Relaxed structures: Sr2OBr2

In Sr2OBr2, one O atom in 6 was replaced by P, S or Cl. All runs used one cell of 30 atoms, in which the atoms and the lattice relaxed.

P substituting for O in Sr2OBr2 (Ibam), 1 in 6, spin-polarized, relaxed in r2SCAN:
{"group": "I222", "cell": {"a": 7.289, "b": 11.894, "c": 20.301}, "sites": [["Br", "8k", 0.1214, 0.3457, 0.6052], ["Br", "8k", 0.1337, 0.355, 0.2374], ["Br", "8k", 0.1373, 0.3465, 0.9194], ["O", "2c", 0, 0, 0.5], ["O", "4i", 0, 0, 0.1856], ["O", "4i", 0, 0, 0.3427], ["P", "2a", 0, 0, 0], ["Sr", "8k", 0.1802, 0.0972, 0.2647], ["Sr", "8k", 0.1871, 0.0931, 0.5787], ["Sr", "8k", 0.207, 0.089, 0.8876]]}

P substituting for O in Sr2OBr2 (Ibam), 1 in 6, spin-polarized, relaxed in PBEsol:
{"group": "I222", "cell": {"a": 7.191, "b": 11.774, "c": 20.042}, "sites": [["Br", "8k", 0.124, 0.3465, 0.606], ["Br", "8k", 0.1328, 0.3557, 0.2369], ["Br", "8k", 0.1371, 0.347, 0.9197], ["O", "2c", 0, 0, 0.5], ["O", "4i", 0, 0, 0.1855], ["O", "4i", 0, 0, 0.3426], ["P", "2a", 0, 0, 0], ["Sr", "8k", 0.1813, 0.098, 0.2646], ["Sr", "8k", 0.1881, 0.0936, 0.5788], ["Sr", "8k", 0.2074, 0.0902, 0.8875]]}

P substituting for O in Sr2OBr2 (Ibam), 1 in 6, spin-polarized, relaxed in r2SCAN+D3(BJ):
{"group": "I222", "cell": {"a": 7.223, "b": 11.853, "c": 20.152}, "sites": [["Br", "8k", 0.1234, 0.3459, 0.6048], ["Br", "8k", 0.1335, 0.3549, 0.237], ["Br", "8k", 0.1381, 0.3464, 0.9199], ["O", "2c", 0, 0, 0.5], ["O", "4i", 0, 0, 0.1854], ["O", "4i", 0, 0, 0.3426], ["P", "2a", 0, 0, 0], ["Sr", "8k", 0.1812, 0.0978, 0.2646], ["Sr", "8k", 0.1883, 0.0937, 0.5787], ["Sr", "8k", 0.2074, 0.0902, 0.8878]]}

S substituting for O in Sr2OBr2 (Ibam), 1 in 6, relaxed in r2SCAN:
{"group": "I222", "cell": {"a": 7.278, "b": 11.976, "c": 19.889}, "sites": [["Br", "8k", 0.1222, 0.3486, 0.5984], ["Br", "8k", 0.1363, 0.353, 0.2407], ["Br", "8k", 0.137, 0.3502, 0.9182], ["O", "2c", 0, 0, 0.5], ["O", "4i", 0, 0, 0.1798], ["O", "4i", 0, 0, 0.3398], ["S", "2a", 0, 0, 0], ["Sr", "8k", 0.1834, 0.0949, 0.2604], ["Sr", "8k", 0.1855, 0.0939, 0.58], ["Sr", "8k", 0.2022, 0.0936, 0.8946]]}

S substituting for O in Sr2OBr2 (Ibam), 1 in 6, relaxed in PBEsol:
{"group": "I222", "cell": {"a": 7.19, "b": 11.846, "c": 19.635}, "sites": [["Br", "8k", 0.1235, 0.3494, 0.5991], ["Br", "8k", 0.1353, 0.3535, 0.2403], ["Br", "8k", 0.1363, 0.3509, 0.9184], ["O", "2c", 0, 0, 0.5], ["O", "4i", 0, 0, 0.1798], ["O", "4i", 0, 0, 0.3397], ["S", "2a", 0, 0, 0], ["Sr", "8k", 0.1845, 0.0956, 0.2603], ["Sr", "8k", 0.1864, 0.0945, 0.5801], ["Sr", "8k", 0.2026, 0.0946, 0.8945]]}

S substituting for O in Sr2OBr2 (Ibam), 1 in 6, relaxed in r2SCAN+D3(BJ):
{"group": "I222", "cell": {"a": 7.215, "b": 11.931, "c": 19.742}, "sites": [["Br", "8k", 0.1242, 0.3488, 0.598], ["Br", "8k", 0.1361, 0.3528, 0.2404], ["Br", "8k", 0.1377, 0.3502, 0.9187], ["O", "2c", 0, 0, 0.5], ["O", "4i", 0, 0, 0.1797], ["O", "4i", 0, 0, 0.3397], ["S", "2a", 0, 0, 0], ["Sr", "8k", 0.1844, 0.0955, 0.2602], ["Sr", "8k", 0.1866, 0.0946, 0.58], ["Sr", "8k", 0.2029, 0.0946, 0.8947]]}

Cl substituting for O in Sr2OBr2 (Ibam), 1 in 6, relaxed in r2SCAN:
{"group": "I222", "cell": {"a": 7.169, "b": 12.149, "c": 19.771}, "sites": [["Br", "8k", 0.1367, 0.351, 0.2432], ["Br", "8k", 0.137, 0.3526, 0.5916], ["Br", "8k", 0.1402, 0.3479, 0.9176], ["Cl", "2a", 0, 0, 0], ["O", "2c", 0, 0, 0.5], ["O", "4i", 0, 0, 0.1766], ["O", "4i", 0, 0, 0.3386], ["Sr", "8k", 0.1854, 0.0946, 0.2595], ["Sr", "8k", 0.1854, 0.0943, 0.5803], ["Sr", "8k", 0.2102, 0.0983, 0.8914]]}

Cl substituting for O in Sr2OBr2 (Ibam), 1 in 6, relaxed in PBEsol:
{"group": "I222", "cell": {"a": 7.088, "b": 12.016, "c": 19.501}, "sites": [["Br", "8k", 0.1362, 0.3515, 0.7431], ["Br", "8k", 0.1379, 0.3533, 0.0916], ["Br", "8k", 0.1395, 0.3488, 0.4176], ["Cl", "2c", 0, 0, 0.5], ["O", "2a", 0, 0, 0], ["O", "4i", 0, 0, 0.1615], ["O", "4i", 0, 0, 0.3236], ["Sr", "8k", 0.1861, 0.095, 0.0804], ["Sr", "8k", 0.1864, 0.0952, 0.7592], ["Sr", "8k", 0.2108, 0.0991, 0.3917]]}

Cl substituting for O in Sr2OBr2 (Ibam), 1 in 6, relaxed in r2SCAN+D3(BJ):
{"group": "I222", "cell": {"a": 7.108, "b": 12.107, "c": 19.597}, "sites": [["Br", "8k", 0.137, 0.3507, 0.2432], ["Br", "8k", 0.1391, 0.3525, 0.5906], ["Br", "8k", 0.1409, 0.3483, 0.9178], ["Cl", "2a", 0, 0, 0], ["O", "2c", 0, 0, 0.5], ["O", "4i", 0, 0, 0.1759], ["O", "4i", 0, 0, 0.3383], ["Sr", "8k", 0.1863, 0.0949, 0.5804], ["Sr", "8k", 0.1864, 0.095, 0.2589], ["Sr", "8k", 0.2111, 0.0993, 0.8922]]}
